Relaxed structures: Ni3Sn4 with Co on 2 of 9 Ni sites and Zn on 6 of 12 Sn sites

The cell and atoms relaxed within their starting symmetry. The learned potential PET-MAD chose the sites of any additives.

The crystal (Co2Ni7Sn6Zn6), relaxed in r2SCAN:
{"group": "P-1", "cell": {"a": 6.308, "b": 6.901, "c": 8.507, "alpha": 74.82, "beta": 73.12, "gamma": 79.51}, "sites": [["Co", "2i", 0.3623, 0.4912, 0.4346], ["Ni", "1c", 0, 0.5, 0], ["Ni", "2i", 0.0164, 0.8221, 0.0974], ["Ni", "2i", 0.3228, 0.8404, 0.2389], ["Ni", "2i", 0.3354, 0.1735, 0.3333], ["Sn", "2i", 0.0412, 0.1454, 0.1892], ["Sn", "2i", 0.3041, 0.5211, 0.139], ["Sn", "2i", 0.3518, 0.826, 0.5324], ["Zn", "2i", 0.0373, 0.2986, 0.5769], ["Zn", "2i", 0.2947, 0.3672, 0.7614], ["Zn", "2i", 0.3694, 0.9604, 0.9087]]}
